Relaxed structures from a DFT study of these cases:
- a single Pt adatom on monolayer WSe2
- a 2-atom Pt cluster on monolayer WSe2
- a 3-atom Pt cluster on monolayer WSe2
- a 4-atom Pt cluster on monolayer WSe2
- a 5-atom Pt cluster on monolayer WSe2
- a 6-atom Pt cluster on monolayer WSe2

They can include metastable forms and reference structures, such as a clean host or a free molecule. Learned potentials proposed many of the starting structures, and made any amorphous part.

A slab (Pt4Se32W16, net moment 2 μB), relaxed in r2SCAN+rVV10:
52
Lattice="13.1976 0 0 6.5988 11.4295 0 0 0 21.8" pbc="T T F"
Se 1.656 0.949 2.027
Se 4.943 0.949 2.027
Se 8.253 0.96 1.985
Se 11.543 0.96 1.985
Se 3.299 3.817 2.011
Se 6.6 3.812 1.997
Se 9.898 3.814 2.008
Se 13.197 3.812 1.998
Se 4.96 6.672 1.985
Se 8.248 6.662 2.002
Se 11.548 6.662 2.002
Se 14.837 6.672 1.985
Se 6.598 9.516 1.981
Se 9.898 9.527 2.036
Se 13.198 9.516 1.98
Se 16.497 9.526 1.989
W 16.497 5.747 3.644
W 13.227 11.408 3.647
W 19.767 11.408 3.647
W 9.898 0.006 3.652
W 4.959 2.878 3.673
W 8.244 2.857 3.666
W 11.553 2.857 3.666
W 14.838 2.877 3.674
W 6.598 5.712 3.667
W 9.898 5.718 3.673
W 13.199 5.712 3.666
W 4.951 8.573 3.654
W 8.224 8.561 3.667
W 11.572 8.561 3.667
W 14.845 8.572 3.654
W 9.898 11.424 3.706
Se 8.255 0.947 5.325
Se 11.541 0.946 5.325
Se 1.594 0.954 5.312
Se 5.005 0.954 5.309
Se 6.603 3.814 5.344
Se 9.898 3.807 5.331
Se 13.193 3.814 5.343
Se 3.299 3.851 5.338
Se 4.945 6.676 5.325
Se 8.241 6.661 5.338
Se 11.556 6.661 5.337
Se 14.852 6.676 5.325
Se 6.583 9.52 5.335
Se 9.899 9.47 5.345
Se 13.214 9.519 5.335
Se 16.497 9.526 5.315
Pt 3.329 3.096 7.548
Pt 9.928 10.12 7.61
Pt 2.004 0.873 7.656
Pt 4.653 0.868 7.672

A slab (Pt4Se32W16, net moment 2 μB), relaxed in r2SCAN+rVV10:
52
Lattice="13.1976 0 0 6.5988 11.4295 0 0 0 21.8" pbc="T T F"
Se 4.94 0.947 1.985
Se 8.249 0.944 2.021
Se 11.557 0.947 1.986
Se 1.649 0.954 2.003
Se 3.29 3.814 1.996
Se 6.592 3.814 2.021
Se 9.906 3.814 2.02
Se 13.207 3.814 1.995
Se 4.941 6.673 1.996
Se 8.248 6.678 1.986
Se 11.556 6.673 1.995
Se 14.848 6.667 2.011
Se 6.598 9.524 2.003
Se 9.899 9.524 2.003
Se 13.197 9.514 1.995
Se 16.498 9.515 1.996
W 3.302 0.002 3.665
W 13.194 0.002 3.665
W 4.921 2.842 3.659
W 11.576 2.842 3.659
W 8.249 2.857 3.675
W 14.847 2.862 3.667
W 3.304 5.712 3.67
W 6.598 5.747 3.659
W 9.899 5.747 3.659
W 13.193 5.712 3.67
W 8.248 8.569 3.665
W 11.552 8.569 3.667
W 14.847 8.577 3.67
W 18.142 8.569 3.668
W 13.17 11.412 3.659
W 16.524 11.412 3.659
Se 4.945 0.95 5.339
Se 8.248 0.909 5.298
Se 1.65 0.951 5.329
Se 11.552 0.951 5.339
Se 3.296 3.807 5.338
Se 6.562 3.831 5.298
Se 9.936 3.832 5.298
Se 13.201 3.807 5.337
Se 4.95 6.671 5.338
Se 8.249 6.672 5.339
Se 11.547 6.671 5.337
Se 14.847 6.667 5.332
Se 6.6 9.525 5.33
Se 9.897 9.525 5.329
Se 13.193 9.523 5.337
Se 16.501 9.523 5.338
Pt 8.248 1.339 7.586
Pt 6.937 3.614 7.586
Pt 9.57 3.62 7.587
Pt 8.253 2.858 9.622

A slab (Pt4Se32W16, net moment 2 μB), relaxed in PBEsol:
52
Lattice="13.0828 0 0 6.5414 11.33 0 0 0 21.6103" pbc="T T F"
Se 8.178 0.951 1.944
Se 11.446 0.951 1.944
Se 4.916 6.613 1.942
Se 14.708 6.614 1.942
Se 6.542 9.434 1.939
Se 13.082 9.434 1.939
Se 16.354 9.443 1.945
Se 1.648 0.939 1.994
Se 4.894 0.939 1.994
Se 3.27 3.781 1.969
Se 6.54 3.778 1.954
Se 9.812 3.781 1.965
Se 13.084 3.778 1.954
Se 8.176 6.606 1.96
Se 11.448 6.606 1.96
Se 9.812 9.453 2.007
W 9.812 0.005 3.617
W 8.171 2.833 3.631
W 11.453 2.832 3.631
W 4.915 2.852 3.641
W 14.709 2.851 3.641
W 6.54 5.662 3.631
W 9.812 5.669 3.637
W 13.085 5.662 3.631
W 16.353 5.696 3.611
W 4.907 8.498 3.619
W 8.148 8.486 3.637
W 11.476 8.486 3.637
W 14.717 8.498 3.619
W 13.109 11.308 3.617
W 19.597 11.309 3.617
W 3.271 0.002 3.694
Se 8.186 0.939 5.298
Se 11.438 0.939 5.298
Se 1.57 0.952 5.307
Se 4.973 0.952 5.306
Se 3.271 3.816 5.313
Se 6.546 3.782 5.317
Se 9.812 3.773 5.302
Se 13.077 3.782 5.316
Se 4.901 6.618 5.298
Se 8.168 6.6 5.311
Se 11.457 6.6 5.311
Se 14.723 6.618 5.298
Se 6.522 9.437 5.312
Se 9.812 9.376 5.32
Se 13.102 9.436 5.313
Se 16.354 9.443 5.288
Pt 3.31 2.985 7.503
Pt 1.988 0.786 7.646
Pt 9.823 9.932 7.606
Pt 4.606 0.767 7.658

A slab (Pt4Se32W16, net moment 2 μB), relaxed in rev-vdW-DF2:
52
Lattice="13.2181 0 0 6.609 11.4472 0 0 0 21.8338" pbc="T T F"
Se 1.662 0.951 2.018
Se 4.947 0.95 2.018
Se 8.265 0.961 1.974
Se 11.562 0.961 1.973
Se 3.304 3.82 2
Se 6.608 3.817 1.985
Se 9.913 3.82 1.996
Se 13.219 3.817 1.985
Se 4.967 6.682 1.973
Se 8.261 6.674 1.991
Se 11.566 6.674 1.991
Se 14.86 6.682 1.973
Se 6.608 9.531 1.969
Se 9.913 9.548 2.033
Se 13.219 9.531 1.969
Se 16.523 9.541 1.976
W 16.522 5.755 3.649
W 3.304 0.002 3.723
W 9.914 0.005 3.656
W 4.966 2.881 3.678
W 8.256 2.862 3.67
W 11.571 2.862 3.67
W 14.861 2.88 3.679
W 6.607 5.721 3.671
W 9.914 5.728 3.677
W 13.22 5.721 3.67
W 4.958 8.585 3.659
W 8.233 8.575 3.674
W 11.594 8.575 3.674
W 14.87 8.585 3.659
W 13.245 11.425 3.652
W 19.8 11.426 3.652
Se 8.269 0.948 5.345
Se 11.558 0.948 5.345
Se 1.591 0.958 5.346
Se 5.018 0.958 5.344
Se 4.952 6.685 5.346
Se 14.875 6.685 5.346
Se 16.523 9.541 5.336
Se 6.614 3.821 5.364
Se 9.914 3.812 5.35
Se 13.213 3.821 5.364
Se 3.305 3.853 5.36
Se 8.252 6.67 5.359
Se 11.575 6.67 5.359
Se 6.59 9.535 5.357
Se 9.914 9.482 5.365
Se 13.237 9.534 5.357
Pt 3.336 3.058 7.602
Pt 2.006 0.831 7.729
Pt 4.651 0.82 7.742
Pt 9.928 10.072 7.681

A slab (Pt4Se32W16, net moment 2 μB), relaxed in PBEsol:
52
Lattice="13.0828 0 0 6.5414 11.33 0 0 0 21.6103" pbc="T T F"
Se 4.898 0.939 1.945
Se 11.456 0.939 1.945
Se 8.177 6.619 1.945
Se 1.635 0.945 1.962
Se 8.177 0.936 1.983
Se 3.262 3.781 1.955
Se 6.534 3.781 1.983
Se 9.819 3.781 1.983
Se 13.091 3.781 1.955
Se 4.898 6.614 1.955
Se 11.455 6.615 1.954
Se 14.718 6.609 1.97
Se 6.54 9.441 1.962
Se 9.813 9.441 1.962
Se 13.082 9.432 1.955
Se 16.354 9.432 1.955
W 3.274 0.002 3.632
W 13.079 0.002 3.632
W 4.878 2.817 3.628
W 8.177 2.833 3.645
W 11.475 2.817 3.628
W 14.718 2.837 3.634
W 3.275 5.662 3.637
W 6.541 5.697 3.629
W 9.812 5.697 3.628
W 13.078 5.662 3.637
W 8.177 8.494 3.632
W 11.452 8.495 3.634
W 14.718 8.503 3.637
W 17.985 8.495 3.634
W 13.055 11.314 3.628
W 16.381 11.314 3.628
Se 1.635 0.943 5.304
Se 4.902 0.942 5.317
Se 8.177 0.9 5.276
Se 11.451 0.942 5.317
Se 3.266 3.774 5.313
Se 6.503 3.798 5.276
Se 9.85 3.799 5.276
Se 13.087 3.774 5.313
Se 4.906 6.614 5.313
Se 8.177 6.614 5.317
Se 11.447 6.614 5.313
Se 14.718 6.609 5.306
Se 6.543 9.442 5.304
Se 9.811 9.442 5.304
Se 13.078 9.439 5.313
Se 16.358 9.439 5.313
Pt 8.178 1.319 7.559
Pt 6.868 3.589 7.559
Pt 9.491 3.591 7.559
Pt 8.18 2.833 9.594

A slab (Pt4Se32W16, net moment 2 μB), relaxed in rev-vdW-DF2:
52
Lattice="13.2181 0 0 6.609 11.4472 0 0 0 21.8338" pbc="T T F"
Se 4.947 0.948 1.974
Se 8.261 0.947 2.011
Se 11.576 0.948 1.974
Se 1.652 0.955 1.993
Se 3.295 3.82 1.984
Se 6.604 3.819 2.011
Se 9.919 3.819 2.011
Se 13.228 3.82 1.984
Se 4.949 6.684 1.985
Se 8.261 6.689 1.974
Se 11.574 6.684 1.984
Se 14.87 6.678 2.001
Se 6.608 9.539 1.993
Se 9.915 9.539 1.993
Se 13.217 9.529 1.984
Se 16.524 9.529 1.984
W 3.308 0.002 3.671
W 13.215 0.002 3.671
W 4.928 2.846 3.664
W 11.595 2.846 3.664
W 8.261 2.862 3.684
W 14.87 2.867 3.673
W 3.31 5.721 3.676
W 13.213 5.721 3.675
W 6.609 5.756 3.664
W 9.914 5.757 3.664
W 8.261 8.582 3.671
W 11.57 8.583 3.673
W 14.87 8.591 3.676
W 18.17 8.583 3.673
W 13.19 11.43 3.664
W 16.551 11.43 3.664
Se 8.261 0.91 5.32
Se 6.571 3.838 5.32
Se 9.952 3.838 5.32
Se 1.652 0.952 5.352
Se 4.953 0.952 5.362
Se 11.569 0.952 5.362
Se 3.302 3.813 5.36
Se 13.221 3.813 5.36
Se 4.958 6.682 5.36
Se 8.262 6.682 5.362
Se 11.565 6.681 5.36
Se 14.87 6.677 5.353
Se 6.61 9.54 5.352
Se 9.913 9.54 5.351
Se 13.214 9.538 5.36
Se 16.527 9.538 5.36
Pt 8.262 1.33 7.634
Pt 6.937 3.627 7.634
Pt 9.591 3.629 7.633
Pt 8.264 2.862 9.685

A slab (Pt5Se32W16, net moment 2 μB), relaxed in r2SCAN+rVV10:
53
Lattice="13.1976 0 0 6.5988 11.4295 0 0 0 21.8" pbc="T T F"
Se 1.651 0.953 2.005
Se 4.955 0.959 1.989
Se 8.239 0.962 1.994
Se 11.541 0.956 2.026
Se 3.308 3.812 1.989
Se 6.604 3.813 2.013
Se 9.898 3.813 2.011
Se 13.19 3.816 2.003
Se 4.953 6.654 1.994
Se 8.251 6.665 2.011
Se 11.54 6.663 1.986
Se 14.855 6.669 1.985
Se 6.598 9.517 2.026
Se 9.899 9.515 2.003
Se 13.203 9.53 1.985
Se 16.489 9.52 1.972
W 13.2 5.736 3.647
W 11.568 8.563 3.647
W 6.596 0.003 3.66
W 4.947 2.856 3.666
W 8.253 2.857 3.676
W 11.543 2.876 3.684
W 14.854 2.881 3.655
W 3.301 5.711 3.66
W 6.601 5.719 3.676
W 9.9 5.716 3.677
W 8.262 8.559 3.684
W 14.851 8.574 3.652
W 18.11 8.555 3.652
W 9.922 11.423 3.655
W 16.464 11.406 3.652
W 19.793 11.427 3.679
Se 8.24 0.944 5.334
Se 11.503 0.948 5.32
Se 1.686 0.973 5.281
Se 4.953 0.952 5.336
Se 3.301 3.814 5.336
Se 6.596 3.808 5.336
Se 13.212 3.842 5.341
Se 4.938 6.664 5.333
Se 11.56 6.674 5.33
Se 14.848 6.673 5.321
Se 6.573 9.488 5.32
Se 9.933 9.521 5.341
Se 13.203 9.522 5.321
Se 16.481 9.515 5.333
Se 9.896 3.816 5.352
Se 8.253 6.662 5.352
Pt 12.254 0.918 7.537
Pt 6.92 10.155 7.537
Pt 13.497 3.151 7.601
Pt 9.475 10.111 7.6
Pt 1.7 0.981 7.802

A slab (Pt5Se32W16, net moment 2 μB), relaxed in r2SCAN+rVV10:
53
Lattice="13.1976 0 0 6.5988 11.4295 0 0 0 21.8" pbc="T T F"
Se 8.251 0.946 2.025
Se 11.561 0.945 1.996
Se 1.655 0.958 1.994
Se 4.937 0.955 1.98
Se 3.291 3.814 2.002
Se 6.591 3.814 2.029
Se 9.905 3.811 2.025
Se 13.206 3.811 1.996
Se 4.942 6.672 2.003
Se 8.241 6.676 1.981
Se 11.559 6.67 1.986
Se 14.851 6.665 2.012
Se 6.597 9.517 1.995
Se 9.898 9.524 1.995
Se 13.201 9.512 1.986
Se 16.5 9.517 1.997
W 9.897 5.757 3.65
W 13.16 11.409 3.649
W 3.303 0.004 3.659
W 4.922 2.842 3.667
W 11.579 2.841 3.667
W 8.244 2.859 3.684
W 14.845 2.86 3.67
W 3.304 5.713 3.675
W 6.599 5.747 3.668
W 13.194 5.712 3.669
W 8.248 8.567 3.659
W 11.554 8.568 3.656
W 14.848 8.577 3.669
W 18.143 8.573 3.671
W 6.613 11.422 3.654
W 16.526 11.41 3.667
Se 1.653 0.947 5.329
Se 4.941 0.944 5.339
Se 8.222 0.898 5.29
Se 3.292 3.806 5.342
Se 6.562 3.832 5.311
Se 13.2 3.81 5.342
Se 9.932 3.857 5.29
Se 4.948 6.676 5.343
Se 8.252 6.678 5.339
Se 11.547 6.676 5.33
Se 14.845 6.669 5.333
Se 6.605 9.525 5.329
Se 9.9 9.524 5.32
Se 13.19 9.521 5.33
Se 16.498 9.522 5.343
Se 11.563 0.944 5.356
Pt 10.747 1.389 7.517
Pt 8.165 1.295 7.601
Pt 6.953 3.609 7.616
Pt 9.567 3.692 7.599
Pt 8.275 2.839 9.631

A slab (Pt5Se32W16), relaxed in PBEsol:
53
Lattice="13.0828 0 0 6.5414 11.33 0 0 0 21.6103" pbc="T T F"
Se 1.623 0.937 1.893
Se 4.929 0.957 1.928
Se 3.294 3.79 1.927
Se 11.433 0.949 1.983
Se 8.17 0.952 1.96
Se 6.556 3.785 1.971
Se 9.811 3.787 1.978
Se 13.063 3.797 1.96
Se 4.91 6.599 1.96
Se 8.185 6.603 1.978
Se 11.447 6.609 1.984
Se 14.716 6.613 1.966
Se 6.539 9.426 1.983
Se 9.82 9.415 1.961
Se 13.085 9.438 1.966
Se 16.341 9.434 1.952
W 0.021 0.012 3.624
W 3.271 0.013 3.563
W 6.536 0.004 3.631
W 1.647 2.826 3.562
W 4.907 2.833 3.62
W 8.182 2.833 3.648
W 3.271 5.659 3.63
W 6.544 5.669 3.648
W 14.719 8.498 3.642
W 17.955 8.479 3.632
W 16.321 11.31 3.632
W 11.443 2.847 3.651
W 9.814 5.666 3.662
W 13.092 5.678 3.652
W 8.187 8.487 3.652
W 11.464 8.499 3.652
Se 4.878 0.937 5.29
Se 8.162 0.94 5.316
Se 11.421 0.938 5.284
Se 1.667 0.962 5.272
Se 3.25 3.756 5.29
Se 6.532 3.771 5.31
Se 9.812 3.775 5.333
Se 13.138 3.755 5.303
Se 4.895 6.599 5.316
Se 8.176 6.61 5.333
Se 11.457 6.614 5.33
Se 14.731 6.61 5.318
Se 6.523 9.422 5.286
Se 16.344 9.436 5.32
Se 9.821 9.501 5.304
Se 13.091 9.452 5.318
Pt 13.877 2.712 7.336
Pt 9.286 10.663 7.334
Pt 12.131 0.901 7.51
Pt 6.844 10.052 7.514
Pt 1.254 0.724 8.898

A slab (Pt5Se32W16), relaxed in rev-vdW-DF2:
53
Lattice="13.2181 0 0 6.609 11.4472 0 0 0 21.8338" pbc="T T F"
Se 1.645 0.949 1.928
Se 4.978 0.966 1.956
Se 8.252 0.964 1.984
Se 11.552 0.961 2.01
Se 3.325 3.828 1.956
Se 6.627 3.826 1.997
Se 9.916 3.828 2.009
Se 13.202 3.835 1.997
Se 4.961 6.664 1.983
Se 8.273 6.673 2.009
Se 11.567 6.678 2.021
Se 14.863 6.677 1.997
Se 6.609 9.524 2.01
Se 9.923 9.515 1.998
Se 13.214 9.533 1.997
Se 16.504 9.529 1.971
W 3.307 0.015 3.609
W 1.667 2.856 3.609
W 0.02 0.012 3.66
W 6.604 0.004 3.666
W 4.961 2.864 3.653
W 8.269 2.862 3.683
W 11.561 2.877 3.691
W 3.306 5.718 3.666
W 6.613 5.73 3.683
W 9.915 5.725 3.705
W 13.226 5.736 3.698
W 8.273 8.574 3.692
W 11.581 8.586 3.698
W 14.87 8.585 3.677
W 18.135 8.565 3.659
W 16.485 11.423 3.659
Se 11.532 0.94 5.32
Se 1.681 0.971 5.316
Se 4.938 0.956 5.332
Se 3.297 3.798 5.332
Se 6.58 9.517 5.32
Se 8.249 0.948 5.357
Se 6.602 3.812 5.353
Se 9.914 3.813 5.382
Se 13.274 3.786 5.361
Se 4.945 6.67 5.357
Se 8.259 6.68 5.383
Se 11.574 6.682 5.385
Se 14.886 6.68 5.364
Se 16.513 9.533 5.36
Se 9.916 9.603 5.361
Se 13.228 9.552 5.365
Pt 13.937 2.711 7.449
Pt 9.316 10.711 7.449
Pt 12.188 0.871 7.59
Pt 6.848 10.118 7.591
Pt 1.185 0.683 9.008

A slab (Pt5Se32W16, net moment 2 μB), relaxed in PBEsol:
53
Lattice="13.0828 0 0 6.5414 11.33 0 0 0 21.6103" pbc="T T F"
Se 4.895 0.947 1.94
Se 8.169 6.617 1.94
Se 11.458 6.612 1.946
Se 13.086 9.431 1.946
Se 1.641 0.949 1.954
Se 8.179 0.938 1.988
Se 11.459 0.937 1.956
Se 3.262 3.78 1.962
Se 6.534 3.781 1.992
Se 9.819 3.778 1.989
Se 13.09 3.778 1.956
Se 4.899 6.615 1.962
Se 14.722 6.607 1.97
Se 6.54 9.434 1.954
Se 9.812 9.442 1.955
Se 16.356 9.435 1.956
W 3.275 0.004 3.626
W 4.878 2.816 3.636
W 11.478 2.816 3.636
W 14.715 2.835 3.637
W 3.275 5.663 3.642
W 6.542 5.697 3.636
W 9.81 5.706 3.62
W 13.079 5.662 3.636
W 8.176 8.491 3.627
W 11.453 8.494 3.624
W 14.719 8.503 3.636
W 17.985 8.499 3.637
W 6.556 11.322 3.622
W 13.045 11.311 3.619
W 16.383 11.312 3.637
W 8.172 2.835 3.655
Se 1.639 0.938 5.303
Se 4.899 0.936 5.317
Se 8.152 0.891 5.27
Se 11.465 0.934 5.332
Se 3.261 3.773 5.317
Se 6.501 3.8 5.288
Se 9.846 3.823 5.27
Se 13.086 3.777 5.318
Se 4.904 6.619 5.317
Se 8.181 6.619 5.317
Se 11.447 6.618 5.306
Se 14.716 6.611 5.307
Se 6.549 9.441 5.303
Se 9.813 9.441 5.295
Se 13.075 9.437 5.306
Se 16.355 9.439 5.319
Pt 10.658 1.387 7.489
Pt 8.085 1.285 7.576
Pt 6.87 3.589 7.587
Pt 9.474 3.675 7.575
Pt 8.184 2.826 9.604

A slab (Pt5Se32W16, net moment 2 μB), relaxed in rev-vdW-DF2:
53
Lattice="13.2181 0 0 6.609 11.4472 0 0 0 21.8338" pbc="T T F"
Se 8.265 0.949 2.015
Se 11.577 0.947 1.983
Se 1.659 0.959 1.984
Se 4.945 0.956 1.969
Se 3.296 3.819 1.991
Se 6.604 3.819 2.02
Se 9.919 3.815 2.015
Se 13.226 3.817 1.986
Se 4.949 6.683 1.991
Se 8.254 6.687 1.969
Se 11.578 6.681 1.976
Se 14.873 6.676 2.002
Se 6.608 9.531 1.984
Se 9.914 9.539 1.987
Se 13.221 9.527 1.976
Se 16.526 9.532 1.986
W 3.309 0.004 3.665
W 4.929 2.845 3.672
W 11.597 2.845 3.672
W 8.258 2.863 3.693
W 14.867 2.864 3.676
W 3.309 5.721 3.68
W 13.214 5.72 3.675
W 6.61 5.756 3.672
W 9.912 5.765 3.655
W 8.26 8.579 3.666
W 11.572 8.582 3.663
W 14.872 8.591 3.675
W 18.171 8.587 3.676
W 6.624 11.439 3.658
W 13.181 11.428 3.654
W 16.552 11.428 3.673
Se 8.236 0.901 5.314
Se 6.57 3.838 5.332
Se 9.947 3.862 5.314
Se 9.915 9.539 5.342
Se 1.655 0.947 5.35
Se 4.951 0.945 5.361
Se 11.581 0.945 5.376
Se 3.297 3.812 5.364
Se 13.221 3.815 5.365
Se 4.956 6.686 5.364
Se 8.266 6.687 5.362
Se 11.564 6.685 5.353
Se 14.868 6.679 5.355
Se 6.616 9.541 5.35
Se 13.211 9.537 5.353
Se 16.524 9.537 5.365
Pt 10.781 1.397 7.575
Pt 8.18 1.291 7.653
Pt 6.947 3.622 7.659
Pt 9.583 3.709 7.653
Pt 8.272 2.854 9.696

A slab (Pt6Se32W16, net moment 2 μB), relaxed in r2SCAN+rVV10:
54
Lattice="13.1976 0 0 6.5988 11.4295 0 0 0 21.8" pbc="T T F"
Se 1.657 0.958 1.99
Se 4.988 0.965 1.965
Se 8.24 0.961 1.999
Se 11.531 0.959 2.015
Se 3.321 3.829 1.971
Se 6.614 3.814 2.012
Se 9.899 3.819 2.029
Se 13.173 3.832 2.008
Se 4.954 6.663 1.998
Se 8.258 6.651 2.017
Se 11.54 6.674 2.032
Se 14.841 6.67 2.011
Se 6.59 9.507 1.966
Se 9.911 9.487 2
Se 13.187 9.515 2.023
Se 16.481 9.511 1.99
W 14.861 2.911 3.626
W 18.143 8.573 3.648
W 6.582 11.388 3.639
W 9.958 11.411 3.61
W 6.599 0.008 3.668
W 4.948 2.855 3.654
W 8.253 2.852 3.683
W 11.544 2.862 3.689
W 3.303 5.712 3.662
W 6.598 5.717 3.675
W 9.9 5.717 3.701
W 13.191 5.729 3.685
W 8.227 8.574 3.657
W 11.542 8.566 3.703
W 14.847 8.569 3.676
W 16.466 11.411 3.656
Se 1.707 0.963 5.168
Se 8.248 0.943 5.342
Se 11.524 0.908 5.315
Se 4.946 0.954 5.321
Se 3.304 3.811 5.325
Se 6.591 3.807 5.333
Se 13.218 3.813 5.339
Se 4.946 6.676 5.328
Se 8.237 6.683 5.346
Se 14.858 6.667 5.34
Se 6.59 9.521 5.329
Se 13.204 9.534 5.345
Se 16.501 9.521 5.331
Se 9.899 3.802 5.361
Se 11.55 6.668 5.371
Se 9.848 9.557 5.352
Pt 1.583 1.046 7.448
Pt 8.741 9.997 7.49
Pt 12.041 0.883 7.598
Pt 13.34 3.15 7.661
Pt 6.78 10.442 8.951
Pt 13.553 1.497 9.628

A slab (Pt6Se32W16), relaxed in r2SCAN+rVV10:
54
Lattice="13.1976 0 0 6.5988 11.4295 0 0 0 21.8" pbc="T T F"
Se 1.649 0.929 2.002
Se 11.532 0.944 1.994
Se 4.968 0.962 1.983
Se 8.254 0.957 2.01
Se 3.324 3.824 2.002
Se 6.603 3.814 2.019
Se 9.887 3.81 2.007
Se 13.177 3.82 2.002
Se 4.955 6.67 2.018
Se 8.239 6.661 2.017
Se 11.532 6.674 1.981
Se 14.865 6.68 1.982
Se 6.593 9.514 2.007
Se 9.897 9.508 1.981
Se 13.203 9.528 2.001
Se 16.504 9.526 2.011
W 1.663 2.865 3.628
W 13.197 5.765 3.635
W 9.941 11.404 3.635
W 6.598 0.006 3.665
W 4.956 2.846 3.677
W 11.519 2.834 3.665
W 8.247 2.859 3.681
W 6.592 5.711 3.688
W 9.9 5.714 3.671
W 16.491 5.727 3.676
W 4.95 8.57 3.682
W 8.249 8.574 3.67
W 11.541 8.568 3.655
W 14.851 8.568 3.665
W 16.495 11.428 3.676
W 19.762 11.416 3.665
Se 1.682 0.927 5.242
Se 13.192 3.85 5.242
Se 4.952 0.942 5.337
Se 8.246 0.949 5.342
Se 3.286 3.803 5.333
Se 9.902 3.811 5.344
Se 8.253 6.67 5.34
Se 11.551 6.676 5.327
Se 14.84 6.675 5.336
Se 6.602 9.528 5.344
Se 9.908 9.523 5.327
Se 13.196 9.524 5.321
Se 16.492 9.524 5.342
Se 11.54 0.948 5.372
Se 6.597 3.804 5.352
Se 4.943 6.667 5.352
Pt 1.512 1.28 7.54
Pt 13.411 3.526 7.539
Pt 2.91 3.587 7.677
Pt 12.113 1.278 7.806
Pt 13.766 2.234 9.63
Pt 2.677 3.457 10.089

A slab (Pt6Se32W16), relaxed in r2SCAN+rVV10:
54
Lattice="13.1976 0 0 6.5988 11.4295 0 0 0 21.8" pbc="T T F"
Se 13.186 9.53 1.941
Se 1.643 0.969 2.012
Se 4.928 0.974 2.005
Se 8.254 0.969 1.994
Se 11.562 0.972 2.002
Se 3.292 3.817 2.016
Se 6.609 3.805 2.016
Se 9.891 3.791 2.021
Se 13.198 3.812 2.031
Se 4.956 6.645 1.992
Se 11.547 6.637 2.012
Se 14.845 6.646 2.006
Se 8.244 6.657 1.999
Se 6.616 9.532 1.987
Se 9.884 9.53 1.974
Se 16.523 9.531 1.98
W 6.597 0.002 3.627
W 9.906 0.016 3.646
W 4.985 8.553 3.64
W 11.534 8.576 3.623
W 14.839 8.579 3.61
W -0.001 0.001 3.671
W 8.244 2.846 3.696
W 4.947 2.882 3.674
W 11.548 2.86 3.692
W 14.849 2.865 3.693
W 3.312 5.72 3.677
W 6.601 5.714 3.675
W 9.875 5.696 3.669
W 13.204 5.714 3.697
W 8.255 8.57 3.658
W 9.885 11.419 3.663
Se 13.188 9.525 5.247
Se 1.649 0.945 5.342
Se 11.545 0.944 5.339
Se 4.935 0.95 5.317
Se 4.96 6.674 5.34
Se 8.244 6.672 5.338
Se 11.519 6.681 5.319
Se 6.609 9.518 5.327
Se 9.907 9.516 5.327
Se 16.523 9.517 5.256
Se 8.245 0.887 5.365
Se 3.302 3.823 5.354
Se 6.597 3.814 5.353
Se 9.891 3.804 5.358
Se 13.198 3.814 5.367
Se 14.848 6.722 5.357
Pt 14.197 7.813 7.491
Pt 14.19 11.082 7.471
Pt 5.226 0.408 7.633
Pt 16.12 9.442 7.609
Pt 11.817 6.996 7.691
Pt 12.4 9.417 8.222

A slab (Pt6Se32W16, net moment 2 μB), relaxed in r2SCAN+rVV10:
54
Lattice="13.1976 0 0 6.5988 11.4295 0 0 0 21.8" pbc="T T F"
Se 1.651 0.947 2.001
Se 8.252 0.95 1.989
Se 11.549 0.941 1.994
Se 4.947 0.951 1.994
Se 3.308 3.804 2
Se 6.598 3.814 1.988
Se 9.884 3.802 1.977
Se 13.194 3.807 2.023
Se 4.957 6.673 1.991
Se 8.239 6.673 1.994
Se 11.543 6.666 2.021
Se 14.844 6.665 2.013
Se 6.601 9.526 2.011
Se 9.894 9.529 2.001
Se 13.196 9.535 2
Se 16.507 9.529 1.99
W 8.244 2.855 3.649
W 3.3 0 3.671
W 6.601 0.018 3.658
W 13.199 0.004 3.673
W 1.668 2.842 3.667
W 11.508 2.845 3.654
W 4.965 2.85 3.658
W 3.326 5.709 3.656
W 6.598 5.716 3.664
W 9.869 5.687 3.653
W 13.191 5.712 3.692
W 8.253 8.571 3.672
W 11.543 8.594 3.667
W 14.857 8.598 3.655
W 18.143 8.57 3.668
W 16.498 11.428 3.664
Se 1.654 0.948 5.344
Se 4.955 0.956 5.334
Se 8.252 0.961 5.328
Se 11.541 0.951 5.335
Se 3.318 3.81 5.34
Se 6.608 3.808 5.327
Se 13.188 3.758 5.308
Se 4.957 6.666 5.337
Se 8.244 6.661 5.334
Se 11.498 6.685 5.311
Se 14.884 6.689 5.285
Se 6.598 9.524 5.333
Se 9.896 9.53 5.343
Se 13.207 9.541 5.338
Se 16.5 9.532 5.338
Se 9.896 3.809 5.363
Pt 10.88 4.397 7.523
Pt 13.397 4.274 7.637
Pt 2.72 4.361 7.619
Pt 12.046 6.63 7.649
Pt 13.397 8.761 7.619
Pt 14.748 6.613 7.727
